Relaxed structures from a DFT study of the aqueous cleavage of the Si-N bond of Si(OH)2-NH in the ring Si(OH)2NH(SiH2NH)2 (a cluster model of silicon nitride) by acid hydrolysis with H3O⁺; 3 further explicit waters

They can include metastable forms and fragments. Learned potentials proposed many of the starting structures.

The reactants' complex (18 H, 3 N, 6 O and 3 Si atoms, charge +1, singlet), relaxed in B3LYP-D4 in a continuum of water:
30
pbc="F F F"
O -0.758 -2.103 -0.434
Si 0.008 -1.17 0.647
O 1.629 -1.24 0.586
N -0.598 -1.484 2.2
Si -0.419 -0.532 3.642
N -0.477 1.095 3.046
Si -1.217 1.545 1.574
N -0.398 0.578 0.252
O 2.453 -0.532 -1.898
O 0.007 -1.301 -2.898
O 1.942 1.875 -0.633
O -1.71 0.754 -2.318
H -0.51 -1.986 -1.388
H 2.066 -1.031 -0.281
H -1.119 -2.358 2.298
H 0.865 -0.71 4.36
H -1.531 -0.908 4.546
H 0.037 1.818 3.553
H -2.634 1.153 1.46
H -0.987 2.968 1.274
H 0.485 1.083 -0.027
H 3.241 -0.881 -2.34
H -0.98 0.616 -0.617
H 1.675 -0.824 -2.431
H -0.15 -1.786 -3.722
H -0.615 -0.535 -2.899
H 1.735 2.601 -1.24
H 2.244 1.134 -1.207
H -2.652 0.528 -2.384
H -1.632 1.632 -2.723

The products' complex (18 H, 3 N, 6 O and 3 Si atoms, charge +1, singlet), relaxed in B3LYP-D4 in a continuum of water:
30
pbc="F F F"
O -3.561 -1.267 0.029
Si -1.977 -0.846 -0.107
O -1.669 0.668 0.466
N -1.695 -0.87 -1.793
Si -0.253 -0.629 -2.706
N 1.115 -1.103 -1.748
Si 2.519 -0.228 -1.355
N 2.188 0.811 0.12
O 0.96 -0.757 2.139
O -0.916 1.02 3.067
O 0.068 2.558 -0.495
O -1.084 -1.915 0.754
H -3.916 -1.444 0.913
H -1.47 0.788 1.428
H 0.396 -0.127 2.646
H 0.022 0.784 -3.068
H -0.396 -1.423 -3.951
H 1.053 -2.036 -1.333
H 3.623 -1.113 -0.946
H 2.885 0.751 -2.392
H 1.825 0.242 0.921
H 3.022 1.315 0.452
H 1.451 1.533 -0.09
H -2.509 -1.135 -2.35
H -0.665 1.931 3.29
H -1.529 0.744 3.768
H -0.64 1.92 -0.243
H -0.019 2.668 -1.454
H 1.469 -1.257 2.794
H -0.293 -1.58 1.244

An intermediate (18 H, 3 N, 6 O and 3 Si atoms, charge +1, singlet), relaxed in B3LYP-D4 in a continuum of water:
30
pbc="F F F"
O 0.131 1.541 0.248
Si 0.227 0.219 -0.737
O -0.081 0.392 -2.362
N 0.637 -1.338 -0.107
Si 1.98 -2.024 0.734
N 3.377 -1.535 -0.165
Si 3.247 -0.582 -1.576
N 2.083 0.732 -1.134
O -2.23 -0.738 2.076
O -1.631 -0.222 -0.48
O -3.229 1.826 -0.821
O -2.181 2.029 1.709
H -0.694 1.724 0.752
H -0.951 0.109 -2.678
H -0.152 -1.986 -0.131
H 2.135 -1.561 2.138
H 1.765 -3.491 0.761
H 4.301 -1.638 0.256
H 2.641 -1.244 -2.747
H 4.551 0.021 -1.914
H 2.016 1.439 -1.878
H -3.02 -1.266 2.276
H 2.451 1.243 -0.322
H -1.51 -1.146 2.583
H -2.289 0.51 -0.708
H -1.867 -0.507 0.448
H -3.064 2.108 0.107
H -4.177 1.628 -0.87
H -2.165 2.633 2.466
H -2.301 1.126 2.075

An intermediate (18 H, 3 N, 6 O and 3 Si atoms, charge +1, singlet), relaxed in B3LYP-D4 in a continuum of water:
30
pbc="F F F"
O -1.643 -0.648 0.528
Si -0.82 -1.067 -0.893
O -1.148 -2.59 -1.49
N 0.541 -0.122 -1.371
Si 2.187 0.057 -0.913
N 2.281 -0.133 0.826
Si 1.459 -1.412 1.649
N 0.505 -2.213 0.372
O 0.933 2.302 1.648
O -1.866 2.505 -1.418
O -1.513 1.908 1.035
O -1.895 -0.169 -1.907
H -1.567 -1.191 1.325
H -1.752 -2.594 -2.248
H 0.274 0.554 -2.088
H 3.074 -0.943 -1.564
H 2.651 1.411 -1.289
H 3.203 0.086 1.216
H 0.477 -0.94 2.647
H 2.412 -2.353 2.277
H -0.111 -2.93 0.774
H 1.105 -2.744 -0.272
H 1.068 2.444 2.598
H 1.428 1.473 1.429
H -1.932 1.558 -1.717
H -1.604 0.904 0.933
H -1.667 2.273 0.08
H -0.53 2.088 1.3
H -2.826 -0.425 -1.842
H -2.723 2.909 -1.624

An intermediate (18 H, 3 N, 6 O and 3 Si atoms, charge +1, singlet), relaxed in B3LYP-D4 in a continuum of water:
30
pbc="F F F"
O 0.417 0.272 1.809
Si -0.841 0.211 0.726
O -2.243 -0.68 0.739
N -0.419 0.765 -1.002
Si -1.481 0.11 -2.33
N -1.191 -1.576 -2.323
Si -0.825 -2.632 -1.015
N -0.017 -1.605 0.219
O 0.308 2.736 2.994
O 2.237 0.145 -1.645
O -1.6 1.671 1.141
O 3.051 -0.013 0.963
H 0.454 1.099 2.348
H -3.029 -0.17 0.988
H 1.071 3.32 2.855
H -2.842 0.548 -1.972
H -1.037 0.705 -3.603
H -1.131 -2.004 -3.25
H 0.124 -3.661 -1.491
H -1.975 -3.269 -0.35
H 0.005 -2.108 1.115
H 2.697 0.87 -2.092
H 0.075 2.837 3.93
H -0.486 1.792 -1.002
H 2.644 0.09 -0.744
H 0.974 -1.468 -0.017
H 0.586 0.552 -1.25
H -1.077 2.302 1.667
H 2.151 0.037 1.359
H 3.4 -0.876 1.231
